Relaxed structures: F-43m GaP(110) on P63/mmc CuAlO2(10-10)

3 cells of GaP(110) on 2 of CuAlO2(10-10), with [001] along [1-210]; the film is strained by +4.3% and −2.0% in the plane and −1.0% along its normal. The learned potential PET-MAD placed the film on the substrate, for up to three pairs of terminations. DFT then relaxed up to 6 Å on each side of the interface, with the rest of the substrate held and the rest of the film rigid, and the same atoms of each slab alone.

The strained slab of F-43m GaP(110) alone (30 Ga and 30 P atoms), relaxed in r2SCAN+rVV10:
60
Lattice="5.667 0 0 0 11.297 0 0 0 30.72" pbc="T T F"
P 5.516 0.942 6.635
P 5.516 4.707 6.635
P 5.516 8.473 6.635
Ga 1.02 2.826 7.241
Ga 1.02 6.591 7.242
Ga 1.021 10.357 7.24
Ga 4.238 0.946 8.641
Ga 4.237 4.712 8.641
Ga 4.237 8.477 8.641
P 2.82 2.829 8.719
P 2.819 6.594 8.719
P 2.821 10.361 8.718
P 5.626 0.95 10.598
Ga 1.391 2.833 10.632
P 5.625 4.715 10.597
Ga 1.39 6.598 10.632
P 5.625 8.481 10.597
Ga 1.391 10.364 10.631
Ga 4.236 0.95 12.508
P 2.814 2.833 12.508
Ga 4.236 4.715 12.508
P 2.814 6.599 12.508
Ga 4.236 8.481 12.508
P 2.814 10.364 12.508
P 5.648 0.95 14.41
Ga 1.403 2.832 14.41
P 5.648 4.716 14.41
Ga 1.403 6.598 14.41
P 5.648 8.481 14.41
Ga 1.403 10.364 14.41
Ga 4.236 0.95 16.311
P 2.814 2.833 16.311
Ga 4.236 4.715 16.311
P 2.814 6.599 16.311
Ga 4.236 8.481 16.311
P 2.814 10.364 16.311
P 5.648 0.95 18.213
Ga 1.403 2.832 18.213
P 5.648 4.716 18.213
Ga 1.403 6.598 18.213
P 5.648 8.481 18.213
Ga 1.403 10.364 18.213
Ga 4.225 0.949 20.091
P 2.792 2.832 20.125
Ga 4.225 4.715 20.091
P 2.792 6.598 20.125
Ga 4.225 8.48 20.091
P 2.792 10.364 20.125
P 5.654 0.946 22.004
P 5.654 4.712 22.004
P 5.654 8.478 22.004
Ga 1.404 2.829 22.081
Ga 1.404 6.595 22.081
Ga 1.404 10.36 22.081
Ga 3.853 0.943 23.48
Ga 3.853 4.709 23.48
Ga 3.853 8.474 23.48
P 2.681 2.825 24.085
P 2.681 6.591 24.085
P 2.681 10.357 24.085
